Relaxed surfaces of CsAs2Ni2Cu2 (R-3m)

Miller indices refer to the conventional cell with roughly a = 4.1 Å, c = 27.4 Å. A slab's termination, or an adsorbate's site, needn't be the most stable one. Unless it was free, the lattice is the bulk crystal's, which may come from another functional.

A (0001) slab (8 As, 4 Cs, 8 Cu and 8 Ni atoms), relaxed in r2SCAN with the first 14 atoms held:
28
Lattice="4.0646 0 0 0 7.0402 0 0 0 34.6177" pbc="T T F"
Ni 0 2.347 13.315
Ni 2.032 5.867 13.315
Cu 2.032 1.173 13.981
Cu 0 4.693 13.981
As 0 0 14.544
As 2.032 3.52 14.544
Cs 0 2.347 17.309
Cs 2.032 5.867 17.309
As 2.032 1.173 20.074
As 0 4.693 20.074
Cu 0 0 20.637
Cu 2.032 3.52 20.637
Ni 0 2.347 21.303
Ni 2.032 5.867 21.303
Cs 0 7.022 8.423
As 0 2.365 10.938
As 2.032 5.856 10.955
Cu 2.032 1.179 11.521
Cu 0 4.695 11.518
Ni 0 -0.001 12.19
Ni 2.032 3.525 12.181
Ni 2.032 1.174 22.428
Ni 0 4.688 22.437
Cu 2.032 3.518 23.1
Cu 0 7.035 23.096
As 0 2.357 23.663
As 2.032 5.848 23.68
Cs 2.032 1.192 26.195

A (0001) slab with Cs beyond the crystal's formula (2 As, 2 Cs, 2 Cu and 2 Ni atoms), relaxed in r2SCAN:
8
Lattice="4.0646 0 0 -2.0323 3.5201 0 0 0 25.4988" pbc="T T F"
Cs 0 0 8.418
As 0 2.347 10.953
Cu 2.032 1.173 11.504
Ni 0 0 12.179
Ni 0 2.347 13.32
Cu 2.032 1.173 13.995
As 0 0 14.546
Cs 0 2.347 17.081
